Relaxed point defects in Be3N2 (Ia-3)

Each is one defect in a periodic cell, named by the atoms that it adds and removes. Nearby atoms may have rearranged, and its site needn't be the most stable one. Unless it was free, the lattice is the bulk crystal's, which may come from another functional.

One interstitial Cu atom (Be96CuN64, charge +1), loosely relaxed in r2SCAN:
161
Lattice="-8.1141 -8.1141 0 -8.1141 0 -8.1141 0 -8.1141 -8.1141" pbc="T T T"
Be -9.237 -9.176 -15.428
Be -11.343 -11.058 -15.181
Be -13.231 -12.998 -15.128
N -10.327 -12.173 -14.205
N -10 -8.121 -14.209
N -12.188 -10.137 -14.036
N -8.13 -6.056 -14.05
Be -13.238 -11.314 -13.287
Be -9.167 -9.262 -13.271
Be -11.192 -8.935 -13.289
Be -7.023 -7.064 -13.33
Be -12.981 -15.101 -13.244
Be -11.333 -13.269 -13.239
Cu -7.094 -9.142 -13.217
Be -15.121 -13.151 -13.008
Be -11.09 -11.115 -13.019
Be -9.244 -7.042 -13.013
N -10.151 -14.027 -12.178
N -12.181 -12.165 -12.179
N -14.209 -10.304 -12.178
N -10.175 -9.981 -12.165
N -6.087 -6.227 -12.19
N -8.205 -8.022 -12.083
Be -11.057 -15.163 -11.325
Be -13.278 -13.211 -11.336
Be -9.236 -11.115 -11.323
Be -11.066 -7.051 -11.331
Be -8.968 -13.281 -11.119
Be -11.124 -13.006 -11.068
Be -15.178 -11.318 -11.069
Be -7.052 -11.349 -11.06
Be -13.025 -11.055 -11.122
Be -11.349 -9.215 -11.117
Be -6.984 -9.187 -11.141
Be -5.112 -7.256 -11.064
Be -7.276 -6.976 -11.109
Be -8.964 -5.159 -11.122
Be -9.191 -8.951 -11.047
N -12.178 -14.19 -10.319
N -8.11 -10.139 -10.298
N -9.979 -4.051 -10.155
N -14.037 -12.161 -10.15
N -9.978 -12.163 -10.147
N -10.327 -8.11 -10.143
N -6.247 -8.093 -10.123
N -2.201 -8.107 -10.147
N -8.122 -14.191 -9.984
N -12.179 -10.137 -9.979
N -4.054 -10.134 -9.971
N -8.118 -6.072 -9.973
Be -9.179 -15.369 -9.238
Be -7.061 -13.004 -9.226
Be -11.122 -11.318 -9.226
Be -8.961 -11.061 -9.167
Be -15.39 -9.215 -9.232
Be -13.224 -8.945 -9.241
Be -5.112 -8.949 -9.212
Be -9.176 -7.26 -9.231
Be -11.329 -7.002 -9.182
Be -3.226 -7 -9.174
Be -4.912 -5.154 -9.176
Be -7.065 -4.893 -9.233
Be -8.966 -2.95 -9.19
Be -7.287 -9.219 -9.108
Be -9.231 -13.217 -8.962
Be -13.279 -11.103 -8.97
Be -5.167 -11.11 -8.953
Be -11.062 -9.162 -8.966
Be -2.956 -9.168 -8.964
Be -7.014 -7.046 -8.952
Be -9.229 -5.111 -8.975
N -6.092 -14.015 -8.129
N -8.119 -12.161 -8.121
N -4.064 -12.164 -8.12
N -10.15 -10.306 -8.117
N -14.208 -9.954 -8.13
N -6.09 -9.966 -8.112
N -12.168 -8.106 -8.129
N -8.12 -8.106 -8.113
N -4.062 -8.108 -8.117
N -10.144 -6.248 -8.122
N -2.037 -6.249 -8.118
N -6.091 -5.907 -8.118
N -8.122 -4.058 -8.131
N -4.07 -4.044 -8.114
N -10.156 -2.202 -8.131
Be -7.011 -11.104 -7.271
Be -9.228 -9.165 -7.276
Be -5.175 -7.051 -7.275
Be -13.256 -7.019 -7.318
Be -11.073 -5.109 -7.282
Be -2.962 -5.106 -7.277
Be -7.023 -2.998 -7.309
Be -7.018 -0.767 -7.196
Be -7.28 -13.255 -7.072
Be -11.325 -11.06 -7.059
Be -12.986 -9.202 -7.069
Be -4.909 -9.214 -7.061
Be -8.964 -7.002 -7.065
Be -0.862 -6.995 -7.069
Be -7.284 -5.17 -7.074
Be -9.176 -11.321 -7.012
Be -7.064 -8.95 -6.994
Be -11.11 -7.261 -7.021
Be -3.017 -7.265 -7.017
Be -5.126 -4.901 -7.015
Be -9.211 -3.251 -7.048
N -8.119 -10.132 -6.26
N -12.169 -6.072 -6.273
N -4.069 -6.078 -6.263
N -8.193 -2.09 -6.309
N -13.99 -8.038 -6.154
N -6.262 -12.155 -6.093
N -9.972 -8.105 -6.095
N -5.924 -8.107 -6.089
N -6.276 -4.057 -6.089
N -2.205 -4.048 -6.093
N -8.118 -6.084 -5.922
N -4.056 -2.019 -5.911
Be -11.067 -8.948 -5.17
Be -7.066 -7.276 -5.173
Be -9.193 -4.915 -5.17
Be -1.067 -4.885 -5.172
Be -5.117 -3.234 -5.16
Be -7.353 -3.125 -5.167
Be -7.283 -11.038 -5.12
Be -8.952 -9.215 -5.118
Be -4.908 -6.998 -5.121
Be -3.217 -5.163 -5.12
Be -5.193 -9.163 -4.907
Be -9.226 -7.054 -4.905
Be -7.01 -5.16 -4.907
Be -2.947 -3.003 -4.901
Be -4.994 -1.087 -4.842
N -8.122 -12.156 -4.065
N -10.143 -9.965 -4.066
N -12.155 -8.097 -4.06
N -8.119 -8.108 -4.065
N -4.072 -8.108 -4.062
N -6.09 -6.256 -4.061
N -2.041 -5.903 -4.068
N -8.124 -4.071 -4.055
N -4.056 -4.059 -4.063
N -6.026 -2.229 -3.991
Be -7.015 -9.162 -3.237
Be -5.162 -5.116 -3.218
Be -1.115 -2.995 -3.222
Be -9.173 -8.952 -2.956
Be -5.12 -7.266 -2.959
Be -7.274 -6.999 -3.013
Be -3.004 -4.902 -2.957
Be -4.869 -2.97 -2.975
Be -3.201 -1.099 -2.991
N -8.125 -10.137 -2.214
N -4.061 -6.083 -2.206
N -6.263 -8.108 -2.042
N -5.913 -4.059 -2.029
Be -4.907 -5.157 -1.066
Be -3.006 -3.208 -1.116
Be -7.017 -7.033 -0.871
N -8.129 -8.104 -0.029

One interstitial Cu atom (Be96CuN64, charge +3, atomic moments summing to 1.7 μB), loosely relaxed in r2SCAN:
161
Lattice="-8.1141 -8.1141 0 -8.1141 0 -8.1141 0 -8.1141 -8.1141" pbc="T T T"
Be -9.035 -9.169 -15.659
Be -11.591 -11.24 -15.192
Be -13.272 -13.063 -15.127
N -10.312 -12.195 -14.244
Cu -10.133 -10.153 -14.19
N -9.968 -8.099 -14.161
N -12.182 -10.179 -14.023
N -8.118 -6.086 -14.023
Be -7.012 -7.219 -13.274
Be -12.996 -15.126 -13.221
Be -11.341 -13.307 -13.215
Be -13.3 -11.382 -13.238
Be -8.683 -9.034 -13.218
Be -11.13 -8.682 -13.103
Be -15.119 -13.217 -13.005
Be -9.178 -6.986 -12.959
Be -11.263 -11.104 -12.726
N -10.149 -14.026 -12.178
N -8.134 -12.149 -12.194
N -14.2 -10.32 -12.177
N -10.178 -9.968 -12.154
N -6.075 -6.248 -12.169
N -12.215 -12.209 -12.143
N -8.083 -8.07 -12.13
Be -11.061 -15.184 -11.329
Be -13.291 -13.247 -11.294
Be -9.198 -11.121 -11.3
Be -6.97 -9.168 -11.296
Be -11.068 -7.012 -11.28
Be -8.961 -13.271 -11.115
Be -15.184 -11.34 -11.063
Be -7.057 -11.322 -11.071
Be -13.067 -11.069 -11.069
Be -5.096 -7.286 -11.056
Be -7.234 -6.992 -11.096
Be -8.945 -5.166 -11.127
Be -11.117 -13.049 -11.028
Be -11.384 -9.171 -11.043
Be -9.154 -8.941 -11.027
N -12.167 -14.212 -10.299
N -8.12 -10.135 -10.317
N -14.036 -12.172 -10.133
N -9.979 -12.165 -10.149
N -10.322 -8.118 -10.145
N -6.24 -8.117 -10.131
N -2.192 -8.121 -10.137
N -9.964 -4.053 -10.144
N -8.118 -14.187 -9.988
N -4.05 -10.15 -9.97
N -12.18 -10.145 -9.967
N -8.113 -6.096 -9.98
Be -9.167 -15.351 -9.26
Be -7.075 -12.999 -9.231
Be -11.114 -11.325 -9.214
Be -8.959 -11.056 -9.159
Be -15.335 -9.216 -9.216
Be -7.269 -9.222 -9.159
Be -5.114 -8.963 -9.215
Be -13.217 -8.945 -9.224
Be -9.164 -7.286 -9.218
Be -11.34 -7.005 -9.162
Be -3.211 -7.015 -9.172
Be -4.887 -5.173 -9.154
Be -7.037 -4.935 -9.237
Be -8.902 -2.997 -9.244
Be -9.224 -13.215 -8.959
Be -5.201 -11.117 -8.991
Be -2.973 -9.165 -8.985
Be -9.217 -5.16 -9.01
Be -13.272 -11.12 -8.939
Be -11.055 -9.172 -8.931
Be -6.999 -7.075 -8.942
N -8.073 -4.089 -8.16
N -6.095 -14.036 -8.119
N -8.119 -12.168 -8.116
N -10.144 -10.312 -8.113
N -14.2 -9.964 -8.11
N -6.08 -9.979 -8.11
N -12.17 -8.115 -8.114
N -8.113 -8.118 -8.113
N -4.037 -8.136 -8.092
N -10.139 -6.263 -8.126
N -2.021 -6.259 -8.109
N -6.072 -5.93 -8.113
N -4.055 -4.058 -8.11
N -10.11 -2.208 -8.124
Be -7.014 -11.113 -7.27
Be -9.221 -9.175 -7.27
Be -13.281 -7.066 -7.282
Be -5.161 -7.057 -7.265
Be -11.108 -5.184 -7.329
Be -2.944 -5.101 -7.27
Be -6.97 -3.017 -7.286
Be -9.165 -3.501 -7.196
Be -7.288 -13.272 -7.066
Be -11.321 -11.061 -7.054
Be -12.984 -9.227 -7.055
Be -4.926 -9.198 -7.062
Be -8.96 -7.016 -7.057
Be -0.826 -6.974 -7.075
Be -7.237 -5.203 -7.061
Be -6.985 -0.788 -7.051
Be -9.175 -11.324 -7.007
Be -7.07 -8.962 -6.999
Be -11.111 -7.299 -7.001
Be -3.005 -7.245 -7.033
Be -5.101 -4.9 -7.005
N -8.115 -10.142 -6.258
N -12.167 -6.083 -6.264
N -4.052 -6.092 -6.251
N -8.095 -1.989 -6.259
N -6.264 -12.181 -6.091
N -14.022 -8.102 -6.083
N -9.973 -8.115 -6.087
N -5.912 -8.12 -6.078
N -6.259 -4.051 -6.095
N -2.198 -4.055 -6.086
N -8.117 -6.08 -5.922
N -4.056 -2.028 -5.916
Be -11.11 -8.96 -5.166
Be -7.07 -7.27 -5.168
Be -1.059 -4.872 -5.173
Be -5.1 -3.209 -5.174
Be -7.302 -11.057 -5.119
Be -8.964 -9.223 -5.119
Be -4.933 -6.967 -5.112
Be -3.211 -5.155 -5.117
Be -9.164 -4.927 -5.14
Be -7.243 -2.972 -5.109
Be -5.205 -9.151 -4.883
Be -9.227 -7.07 -4.903
Be -7.01 -5.113 -4.909
Be -2.95 -2.995 -4.904
Be -5.157 -1.057 -4.903
N -8.115 -12.169 -4.06
N -10.142 -9.972 -4.061
N -12.166 -8.116 -4.057
N -8.116 -8.113 -4.063
N -6.099 -6.241 -4.059
N -4.058 -4.052 -4.06
N -6.089 -2.192 -4.062
N -4.098 -8.082 -4.015
N -2.032 -5.907 -4.048
Be -7.014 -9.164 -3.232
Be -5.171 -5.096 -3.231
Be -1.117 -2.998 -3.242
Be -9.171 -8.959 -2.959
Be -7.284 -6.997 -3.019
Be -3.008 -4.886 -2.956
Be -4.901 -2.948 -3.014
Be -3.212 -1.114 -3.014
Be -5.134 -7.235 -2.937
N -8.106 -10.139 -2.206
N -4.059 -6.075 -2.194
N -6.25 -8.112 -2.04
N -5.931 -4.054 -2.042
Be -4.937 -5.178 -1.077
Be -3.019 -3.233 -1.149
Be -6.995 -7.037 -0.878
N -8.072 -8.076 -0.03
N -4.087 -4.099 -0.042

One interstitial Cu atom (Be96CuN64, charge +2, atomic moments summing to 0.9 μB), loosely relaxed in r2SCAN:
161
Lattice="-8.1141 -8.1141 0 -8.1141 0 -8.1141 0 -8.1141 -8.1141" pbc="T T T"
Be -9.084 -9.181 -15.647
Be -11.524 -11.216 -15.226
Be -13.26 -13.051 -15.132
N -10.305 -12.223 -14.262
Cu -10.115 -10.185 -14.157
N -9.966 -8.084 -14.157
N -12.161 -10.179 -14.024
N -8.113 -6.082 -14.024
Be -13.273 -11.369 -13.256
Be -7.021 -7.227 -13.27
Be -12.998 -15.12 -13.225
Be -11.326 -13.29 -13.231
Be -8.727 -9.037 -13.203
Be -11.102 -8.715 -13.09
Be -15.113 -13.216 -13.013
Be -9.186 -6.989 -12.974
Be -11.245 -11.074 -12.7
N -10.148 -14.026 -12.178
N -8.138 -12.15 -12.187
N -14.191 -10.318 -12.18
N -6.074 -6.247 -12.168
N -12.203 -12.2 -12.141
N -10.191 -9.944 -12.066
N -8.088 -8.07 -12.127
Be -11.057 -15.18 -11.332
Be -13.285 -13.241 -11.301
Be -9.213 -11.107 -11.283
Be -6.984 -9.167 -11.296
Be -11.066 -7.02 -11.28
Be -8.96 -13.269 -11.117
Be -15.179 -11.336 -11.07
Be -7.062 -11.323 -11.069
Be -13.063 -11.065 -11.07
Be -5.098 -7.282 -11.059
Be -7.239 -6.993 -11.099
Be -8.95 -5.166 -11.13
Be -11.113 -13.048 -11.032
Be -11.365 -9.185 -11.025
Be -9.174 -8.951 -11.011
N -12.167 -14.21 -10.301
N -8.111 -10.137 -10.301
N -9.962 -4.064 -10.17
N -14.036 -12.173 -10.136
N -9.978 -12.17 -10.138
N -10.325 -8.105 -10.119
N -6.24 -8.115 -10.131
N -2.195 -8.117 -10.149
N -8.119 -14.19 -9.985
N -4.059 -10.148 -9.988
N -8.111 -6.095 -9.981
N -12.188 -10.144 -9.95
Be -9.172 -15.355 -9.255
Be -8.925 -2.977 -9.262
Be -7.073 -13.004 -9.229
Be -11.116 -11.324 -9.212
Be -8.955 -11.058 -9.152
Be -15.347 -9.22 -9.211
Be -7.262 -9.223 -9.156
Be -5.109 -8.962 -9.217
Be -13.224 -8.948 -9.216
Be -9.165 -7.279 -9.213
Be -11.335 -7.005 -9.16
Be -3.211 -7.017 -9.171
Be -4.89 -5.171 -9.156
Be -7.043 -4.927 -9.238
Be -9.228 -13.219 -8.957
Be -5.187 -11.118 -8.99
Be -2.958 -9.18 -9.002
Be -9.218 -5.152 -9.013
Be -13.277 -11.117 -8.936
Be -11.062 -9.168 -8.919
Be -7 -7.072 -8.945
N -8.078 -4.084 -8.165
N -10.105 -2.229 -8.203
N -6.097 -14.037 -8.12
N -8.117 -12.171 -8.113
N -10.143 -10.311 -8.107
N -14.21 -9.966 -8.106
N -6.073 -9.978 -8.109
N -12.176 -8.114 -8.106
N -8.108 -8.117 -8.11
N -4.033 -8.135 -8.101
N -10.137 -6.261 -8.123
N -2.023 -6.259 -8.11
N -6.072 -5.928 -8.114
N -4.058 -4.058 -8.108
Be -7.006 -11.115 -7.272
Be -9.214 -9.172 -7.27
Be -13.286 -7.065 -7.275
Be -5.156 -7.059 -7.266
Be -11.101 -5.178 -7.319
Be -2.948 -5.106 -7.272
Be -6.993 -3.013 -7.281
Be -9.201 -3.475 -7.23
Be -7.284 -13.276 -7.064
Be -11.324 -11.063 -7.054
Be -13.001 -9.225 -7.052
Be -4.904 -9.203 -7.06
Be -8.96 -7.012 -7.056
Be -0.837 -6.986 -7.063
Be -7.246 -5.194 -7.064
Be -9.172 -11.325 -7.004
Be -7.06 -8.962 -6.998
Be -11.114 -7.293 -7.001
Be -3 -7.253 -7.02
Be -5.107 -4.901 -7.004
Be -7.014 -0.8 -7.037
N -8.111 -10.142 -6.257
N -12.172 -6.086 -6.265
N -4.056 -6.089 -6.253
N -8.105 -1.991 -6.251
N -6.256 -12.178 -6.093
N -14.03 -8.105 -6.081
N -9.973 -8.115 -6.088
N -5.904 -8.122 -6.079
N -6.264 -4.052 -6.094
N -2.198 -4.055 -6.087
N -8.111 -6.086 -5.921
N -4.06 -2.027 -5.917
Be -11.114 -8.959 -5.17
Be -7.064 -7.271 -5.169
Be -9.167 -4.923 -5.157
Be -1.057 -4.876 -5.174
Be -5.11 -3.209 -5.176
Be -7.286 -11.058 -5.122
Be -8.962 -9.221 -5.12
Be -4.923 -6.976 -5.109
Be -3.211 -5.159 -5.119
Be -7.26 -2.968 -5.109
Be -5.183 -9.154 -4.885
Be -9.223 -7.065 -4.901
Be -7.013 -5.113 -4.908
Be -2.957 -2.998 -4.904
Be -5.166 -1.055 -4.902
N -8.11 -12.17 -4.068
N -10.143 -9.973 -4.068
N -12.168 -8.113 -4.062
N -8.114 -8.113 -4.065
N -6.098 -6.244 -4.059
N -2.034 -5.911 -4.053
N -4.062 -4.054 -4.064
N -6.095 -2.192 -4.062
N -4.089 -8.085 -4.014
Be -1.111 -3.002 -3.255
Be -7.011 -9.167 -3.234
Be -5.171 -5.1 -3.229
Be -9.171 -8.96 -2.962
Be -7.281 -7 -3.016
Be -3.007 -4.892 -2.962
Be -4.909 -2.947 -3.017
Be -3.217 -1.112 -3.021
Be -5.128 -7.243 -2.936
N -8.101 -10.139 -2.223
N -4.06 -6.075 -2.194
N -6.252 -8.112 -2.037
N -5.931 -4.056 -2.042
Be -3.001 -3.221 -1.168
Be -4.931 -5.176 -1.074
Be -7.002 -7.045 -0.871
N -8.09 -8.089 -0.029
N -4.082 -4.095 -0.045
